Relaxed structures from a DFT study of interstitial F at the ⟨100⟩ edge dislocation in W (Im-3m)

They can include metastable forms and reference structures, such as a clean host or a free molecule. Learned potentials proposed many of the starting structures, and made any amorphous part.

The defect in the dipole's cell (FW588), relaxed in PBEsol with the first 382 atoms held:
589
Lattice="33.445 0 0 0.0809 31.2054 2.2307 0 0 8.9226" pbc="T T T"
W 2.45 0.112 2.232
W 5.795 0.27 2.232
W 12.425 0.322 2.232
W 9.115 0.389 2.233
W 30.802 2.045 2.232
W 0.664 2.185 2.232
W 3.999 2.333 2.232
W 14.274 2.309 2.232
W 7.396 2.539 2.232
W 10.779 2.627 2.232
W 19.402 4.161 2.232
W 29.096 4.163 2.231
W 16.137 4.323 2.232
W 32.348 4.284 2.231
W 2.171 4.414 2.232
W 12.809 4.541 2.233
W 5.481 4.56 2.232
W 8.957 4.834 2.232
W 21.084 6.326 2.231
W 24.266 6.288 2.231
W 27.449 6.329 2.231
W 17.896 6.437 2.232
W 30.641 6.422 2.231
W 0.392 6.541 2.232
W 14.69 6.59 2.232
W 3.595 6.667 2.232
W 11.393 6.681 2.233
W 6.807 6.814 2.232
W 22.718 8.534 2.231
W 25.854 8.534 2.232
W 19.59 8.608 2.232
W 28.993 8.598 2.231
W 16.487 8.743 2.232
W 32.126 8.707 2.232
W 1.792 8.837 2.232
W 13.454 8.913 2.232
W 4.85 8.987 2.232
W 7.802 9.185 2.233
W 10.563 9.183 2.232
W 21.205 10.814 2.231
W 24.3 10.77 2.231
W 27.401 10.803 2.231
W 18.135 10.932 2.232
W 30.495 10.9 2.231
W 0.12 11.032 2.232
W 15.109 11.109 2.232
W 3.159 11.185 2.232
W 12.132 11.34 2.232
W 6.156 11.366 2.233
W 9.147 11.52 2.232
W 22.769 13.034 2.231
W 25.846 13.027 2.231
W 19.71 13.134 2.232
W 28.918 13.105 2.231
W 31.969 13.237 2.232
W 16.683 13.304 2.232
W 1.557 13.392 2.232
W 13.679 13.516 2.232
W 4.576 13.559 2.232
W 7.603 13.698 2.233
W 10.657 13.694 2.232
W 30.408 15.446 2.232
W 33.437 15.603 2.232
W 15.21 15.702 2.232
W 3.022 15.76 2.233
W 6.063 15.893 2.233
W 9.124 15.944 2.233
W 12.184 15.875 2.233
W 31.872 17.814 2.232
W 1.46 17.969 2.232
W 4.512 18.101 2.233
W 13.72 18.072 2.232
W 7.584 18.179 2.233
W 10.661 18.172 2.233
W 33.31 20.174 2.232
W 2.935 20.306 2.233
W 6.028 20.403 2.233
W 9.13 20.437 2.233
W 12.224 20.392 2.233
W 1.303 22.499 2.233
W 4.436 22.608 2.233
W 7.576 22.673 2.232
W 10.712 22.672 2.233
W 2.789 24.784 2.233
W 5.981 24.877 2.233
W 9.164 24.918 2.233
W 12.345 24.88 2.233
W 1.082 26.922 2.233
W 4.334 27.044 2.233
W 7.571 27.131 2.233
W 10.794 27.138 2.233
W 2.628 29.161 2.232
W 5.926 29.295 2.233
W 12.462 29.318 2.232
W 9.198 29.371 2.233
W 0.782 0.036 4.463
W 4.119 0.189 4.463
W 14.101 0.205 4.463
W 7.46 0.346 4.463
W 10.766 0.388 4.463
W 32.454 2.115 4.462
W 15.971 2.182 4.463
W 2.324 2.257 4.463
W 5.684 2.424 4.463
W 12.457 2.529 4.462
W 9.075 2.605 4.463
W 27.475 4.113 4.462
W 17.77 4.238 4.462
W 30.719 4.221 4.462
W 0.532 4.348 4.462
W 14.488 4.428 4.463
W 3.808 4.481 4.462
W 7.179 4.674 4.463
W 10.594 4.912 4.462
W 22.674 6.297 4.462
W 25.855 6.3 4.462
W 19.489 6.374 4.462
W 29.042 6.37 4.462
W 16.29 6.512 4.463
W 32.237 6.48 4.462
W 1.988 6.603 4.462
W 5.187 6.731 4.463
W 13.061 6.655 4.463
W 8.479 6.904 4.462
W 24.284 8.525 4.462
W 21.151 8.563 4.462
W 27.423 8.559 4.462
W 30.56 8.65 4.462
W 18.032 8.67 4.462
W 0.24 8.77 4.463
W 14.951 8.826 4.463
W 3.329 8.908 4.463
W 11.968 9.009 4.462
W 6.335 9.067 4.464
W 9.197 9.36 4.463
W 22.75 10.782 4.462
W 25.85 10.777 4.462
W 28.95 10.845 4.462
W 19.666 10.865 4.462
W 16.614 11.014 4.463
W 32.033 10.962 4.462
W 1.644 11.107 4.463
W 13.614 11.212 4.463
W 4.661 11.273 4.463
W 7.637 11.475 4.463
W 10.658 11.481 4.463
W 24.307 13.019 4.462
W 21.236 13.073 4.462
W 27.384 13.057 4.462
W 18.192 13.211 4.462
W 30.446 13.166 4.462
W 0.043 13.313 4.463
W 15.179 13.408 4.463
W 3.068 13.475 4.463
W 6.085 13.639 4.463
W 12.176 13.619 4.463
W 9.13 13.722 4.463
W 28.889 15.375 4.462
W 31.923 15.524 4.463
W 16.715 15.603 4.463
W 1.507 15.683 4.463
W 4.54 15.831 4.463
W 13.7 15.797 4.463
W 7.59 15.933 4.464
W 10.656 15.926 4.463
W 33.387 17.894 4.463
W 2.984 18.04 4.463
W 12.194 18.133 4.463
W 6.046 18.15 4.464
W 9.123 18.187 4.464
W 1.396 20.244 4.463
W 4.48 20.361 4.463
W 7.579 20.429 4.463
W 10.68 20.424 4.464
W 2.869 22.557 4.463
W 6.007 22.647 4.463
W 12.279 22.643 4.463
W 9.146 22.681 4.463
W 1.193 24.726 4.463
W 4.387 24.836 4.464
W 7.574 24.906 4.463
W 10.756 24.91 4.463
W 2.711 26.986 4.463
W 5.955 27.093 4.463
W 9.185 27.148 4.463
W 12.408 27.104 4.463
W 0.975 29.091 4.463
W 4.28 29.231 4.463
W 7.566 29.345 4.463
W 10.829 29.363 4.463
W 32.647 31.17 4.463
W 2.45 0.112 6.693
W 5.795 0.27 6.694
W 12.425 0.322 6.694
W 9.115 0.389 6.694
W 30.802 2.045 6.693
W 0.664 2.185 6.693
W 3.999 2.333 6.693
W 14.274 2.309 6.694
W 7.396 2.539 6.694
W 10.779 2.627 6.694
W 19.402 4.161 6.693
W 29.096 4.163 6.693
W 16.137 4.323 6.693
W 32.348 4.284 6.693
W 2.171 4.414 6.693
W 12.809 4.541 6.694
W 5.481 4.56 6.694
W 8.957 4.834 6.694
W 21.084 6.326 6.693
W 24.266 6.288 6.693
W 27.449 6.329 6.693
W 17.896 6.437 6.693
W 30.641 6.422 6.693
W 0.392 6.541 6.693
W 14.69 6.59 6.693
W 3.595 6.667 6.693
W 11.393 6.681 6.694
W 6.807 6.814 6.693
W 22.718 8.534 6.693
W 25.854 8.534 6.693
W 19.59 8.608 6.693
W 28.993 8.598 6.693
W 16.487 8.743 6.693
W 32.126 8.707 6.693
W 1.792 8.837 6.693
W 13.454 8.913 6.693
W 4.85 8.987 6.694
W 7.802 9.185 6.694
W 10.563 9.183 6.694
W 21.205 10.814 6.693
W 24.3 10.77 6.692
W 27.401 10.803 6.693
W 18.135 10.932 6.693
W 30.495 10.9 6.693
W 0.12 11.032 6.693
W 15.109 11.109 6.693
W 3.159 11.185 6.693
W 12.132 11.34 6.693
W 6.156 11.366 6.694
W 9.147 11.52 6.694
W 22.769 13.034 6.693
W 25.846 13.027 6.693
W 19.71 13.134 6.693
W 28.918 13.105 6.693
W 31.969 13.237 6.693
W 16.683 13.304 6.693
W 1.557 13.392 6.693
W 13.679 13.516 6.694
W 4.576 13.559 6.694
W 7.603 13.698 6.694
W 10.657 13.694 6.694
W 30.408 15.446 6.693
W 33.437 15.603 6.694
W 15.21 15.702 6.693
W 3.022 15.76 6.694
W 6.063 15.893 6.694
W 9.124 15.944 6.694
W 12.184 15.875 6.694
W 31.872 17.814 6.693
W 1.46 17.969 6.694
W 4.512 18.101 6.694
W 13.72 18.072 6.694
W 7.584 18.179 6.694
W 10.661 18.172 6.694
W 33.31 20.174 6.694
W 2.935 20.306 6.694
W 6.028 20.403 6.694
W 9.13 20.437 6.694
W 12.224 20.392 6.694
W 1.303 22.499 6.694
W 4.436 22.608 6.694
W 7.576 22.673 6.694
W 10.712 22.672 6.694
W 2.789 24.784 6.694
W 5.981 24.877 6.694
W 9.164 24.918 6.694
W 12.345 24.88 6.694
W 1.082 26.922 6.694
W 4.334 27.044 6.694
W 7.571 27.131 6.694
W 10.794 27.138 6.694
W 2.628 29.161 6.694
W 5.926 29.295 6.694
W 12.462 29.318 6.694
W 9.198 29.371 6.694
W 0.782 0.036 8.924
W 4.119 0.189 8.924
W 14.101 0.205 8.925
W 7.46 0.346 8.925
W 10.766 0.388 8.925
W 32.454 2.115 8.924
W 15.971 2.182 8.924
W 2.324 2.257 8.924
W 5.684 2.424 8.925
W 12.457 2.529 8.924
W 9.075 2.605 8.925
W 27.475 4.113 8.924
W 17.77 4.238 8.924
W 30.719 4.221 8.924
W 0.532 4.348 8.924
W 14.488 4.428 8.925
W 3.808 4.481 8.924
W 7.179 4.674 8.924
W 10.594 4.912 8.924
W 22.674 6.297 8.924
W 25.855 6.3 8.924
W 19.489 6.374 8.924
W 29.042 6.37 8.923
W 16.29 6.512 8.924
W 32.237 6.48 8.924
W 1.988 6.603 8.924
W 5.187 6.731 8.925
W 13.061 6.655 8.925
W 8.479 6.904 8.924
W 24.284 8.525 8.924
W 21.151 8.563 8.924
W 27.423 8.559 8.924
W 30.56 8.65 8.924
W 18.032 8.67 8.924
W 0.24 8.77 8.924
W 14.951 8.826 8.924
W 3.329 8.908 8.924
W 11.968 9.009 8.924
W 6.335 9.067 8.925
W 9.196 9.36 8.925
W 22.75 10.782 8.924
W 25.85 10.777 8.924
W 28.95 10.845 8.924
W 19.666 10.865 8.924
W 16.614 11.014 8.925
W 32.033 10.962 8.924
W 1.644 11.107 8.925
W 13.614 11.212 8.924
W 4.661 11.273 8.925
W 7.637 11.475 8.925
W 10.658 11.481 8.925
W 24.307 13.019 8.924
W 21.236 13.073 8.924
W 27.384 13.057 8.924
W 18.192 13.211 8.924
W 30.446 13.166 8.924
W 0.043 13.313 8.925
W 15.179 13.408 8.924
W 3.068 13.475 8.924
W 6.085 13.639 8.925
W 12.176 13.619 8.925
W 9.13 13.722 8.925
W 28.889 15.375 8.924
W 31.923 15.524 8.924
W 16.715 15.603 8.924
W 1.507 15.683 8.924
W 4.54 15.831 8.924
W 13.7 15.797 8.924
W 7.59 15.933 8.924
W 10.656 15.926 8.924
W 33.387 17.894 8.923
W 2.984 18.04 8.924
W 12.194 18.133 8.924
W 6.046 18.15 8.924
W 9.123 18.187 8.924
W 1.396 20.244 8.924
W 4.48 20.361 8.924
W 7.579 20.429 8.924
W 10.68 20.424 8.924
W 2.869 22.557 8.924
W 6.007 22.647 8.924
W 12.279 22.643 8.924
W 9.146 22.681 8.924
W 1.193 24.726 8.924
W 4.387 24.836 8.924
W 7.574 24.906 8.924
W 10.756 24.91 8.924
W 2.711 26.986 8.924
W 5.955 27.093 8.924
W 9.185 27.148 8.924
W 12.408 27.104 8.924
W 0.975 29.091 8.924
W 4.28 29.231 8.924
W 7.566 29.345 8.924
W 10.829 29.363 8.924
W 32.647 31.17 8.924
W 15.819 0.065 2.232
W 24.236 1.837 2.23
W 20.969 1.899 2.232
W 27.503 1.909 2.233
W 17.653 2.074 2.231
W 22.638 4.07 2.232
W 25.86 4.074 2.232
W 21.247 15.328 2.231
W 24.307 15.263 2.231
W 27.367 15.314 2.231
W 18.22 15.5 2.232
W 22.774 17.511 2.23
W 25.827 17.511 2.232
W 28.853 17.648 2.231
W 19.747 17.68 2.23
W 16.745 17.897 2.231
W 24.287 19.689 2.231
W 21.288 19.845 2.232
W 27.275 19.844 2.233
W 30.273 20.018 2.233
W 18.311 20.084 2.23
W 15.288 20.27 2.231
W 22.84 21.965 2.223
W 25.623 22.041 2.228
W 28.588 22.214 2.235
W 19.948 22.274 2.222
W 31.645 22.367 2.234
W 16.924 22.455 2.229
W 13.832 22.597 2.231
W 21.815 24.36 2.167
W 26.69 24.383 2.228
W 29.861 24.536 2.233
W 18.691 24.603 2.224
W 33.045 24.665 2.233
W 15.521 24.77 2.23
W 24.653 26.432 2.165
W 20.59 26.641 2.215
W 27.992 26.649 2.234
W 31.271 26.794 2.233
W 17.288 26.882 2.23
W 14.025 27.047 2.232
W 22.645 28.58 2.226
W 26.05 28.671 2.233
W 19.157 28.903 2.228
W 29.443 28.88 2.233
W 32.769 29.024 2.232
W 15.771 29.14 2.231
W 24.312 30.811 2.236
W 20.996 30.904 2.229
W 27.643 30.942 2.232
W 17.603 31.148 2.23
W 30.983 31.098 2.232
F 23.492 25.012 3.389
W 22.604 1.849 4.462
W 25.865 1.857 4.462
W 19.317 1.977 4.464
W 29.148 1.975 4.463
W 21.023 4.106 4.462
W 24.248 4.06 4.462
W 22.775 15.28 4.462
W 25.84 15.273 4.462
W 19.73 15.406 4.462
W 24.301 17.487 4.462
W 21.254 17.581 4.461
W 27.344 17.569 4.462
W 30.362 17.731 4.463
W 18.249 17.791 4.463
W 15.236 17.992 4.462
W 22.774 19.723 4.462
W 25.793 19.742 4.46
W 28.772 19.931 4.463
W 19.807 19.979 4.46
W 31.788 20.098 4.463
W 16.807 20.184 4.461
W 13.759 20.339 4.462
W 24.237 21.864 4.458
W 27.11 22.139 4.468
W 21.451 22.168 4.462
W 30.114 22.293 4.465
W 18.459 22.364 4.46
W 33.196 22.435 4.464
W 15.387 22.534 4.461
W 20.292 24.499 4.469
W 28.299 24.464 4.471
W 31.459 24.602 4.466
W 17.12 24.692 4.462
W 13.934 24.834 4.462
W 22.289 26.503 4.538
W 26.352 26.538 4.481
W 29.645 26.725 4.466
W 18.944 26.777 4.461
W 32.905 26.86 4.463
W 15.657 26.971 4.462
W 24.304 28.552 4.466
W 20.889 28.752 4.46
W 27.765 28.791 4.466
W 17.459 29.029 4.462
W 31.112 28.955 4.464
W 14.11 29.239 4.463
W 22.659 30.831 4.459
W 25.965 30.848 4.464
W 19.303 31.029 4.462
W 29.314 31.022 4.464
W 25.18 24.238 4.551
W 15.818 0.066 6.693
W 24.234 1.835 6.693
W 20.967 1.898 6.694
W 27.503 1.911 6.691
W 17.655 2.072 6.693
W 22.638 4.07 6.693
W 25.86 4.075 6.693
W 21.247 15.33 6.692
W 24.307 15.262 6.692
W 27.367 15.314 6.693
W 18.22 15.5 6.693
W 22.775 17.511 6.692
W 25.827 17.512 6.692
W 28.853 17.647 6.695
W 19.75 17.684 6.691
W 16.745 17.897 6.692
W 24.285 19.693 6.693
W 27.276 19.841 6.694
W 21.294 19.853 6.689
W 30.273 20.018 6.694
W 18.313 20.086 6.691
W 15.289 20.27 6.692
W 22.863 22.011 6.689
W 25.641 22.023 6.702
W 28.595 22.213 6.699
W 19.959 22.275 6.688
W 31.646 22.366 6.696
W 16.927 22.456 6.689
W 13.833 22.597 6.693
W 26.671 24.392 6.727
W 22.011 24.468 6.72
W 29.858 24.534 6.701
W 18.715 24.609 6.69
W 33.045 24.665 6.695
W 15.524 24.77 6.692
W 24.347 26.353 6.677
W 20.633 26.652 6.705
W 27.992 26.652 6.7
W 31.271 26.794 6.697
W 17.292 26.885 6.692
W 14.026 27.047 6.692
W 22.63 28.63 6.713
W 26.011 28.643 6.692
W 19.16 28.903 6.696
W 29.447 28.88 6.696
W 32.769 29.024 6.694
W 15.773 29.14 6.692
W 24.311 30.818 6.686
W 20.995 30.908 6.695
W 27.628 30.928 6.694
W 17.605 31.148 6.693
W 30.982 31.099 6.694
W 22.602 1.85 8.925
W 25.863 1.858 8.924
W 19.316 1.977 8.922
W 29.149 1.977 8.924
W 21.023 4.106 8.924
W 24.248 4.06 8.923
W 22.774 15.28 8.923
W 25.84 15.274 8.923
W 19.73 15.406 8.923
W 24.301 17.486 8.923
W 21.255 17.582 8.923
W 27.343 17.569 8.924
W 30.362 17.73 8.924
W 18.249 17.791 8.921
W 15.236 17.992 8.923
W 22.775 19.724 8.919
W 25.791 19.74 8.925
W 28.771 19.932 8.925
W 19.807 19.977 8.92
W 31.787 20.097 8.925
W 16.807 20.184 8.921
W 13.76 20.339 8.923
W 24.231 21.873 8.923
W 27.105 22.138 8.928
W 21.441 22.159 8.908
W 30.111 22.293 8.928
W 18.456 22.364 8.917
W 33.194 22.435 8.925
W 15.387 22.533 8.921
W 24.957 24.334 8.901
W 20.322 24.516 8.899
W 28.269 24.473 8.931
W 31.454 24.601 8.926
W 17.122 24.689 8.918
W 13.935 24.834 8.922
W 22.686 26.379 8.936
W 26.276 26.54 8.918
W 29.638 26.73 8.927
W 18.94 26.779 8.92
W 32.903 26.859 8.925
W 15.657 26.971 8.922
W 24.326 28.605 8.91
W 20.942 28.709 8.925
W 27.755 28.786 8.922
W 17.455 29.029 8.923
W 31.11 28.954 8.925
W 14.11 29.239 8.924
W 22.66 30.838 8.93
W 25.967 30.855 8.924
W 19.321 31.014 8.924
W 29.312 31.021 8.924
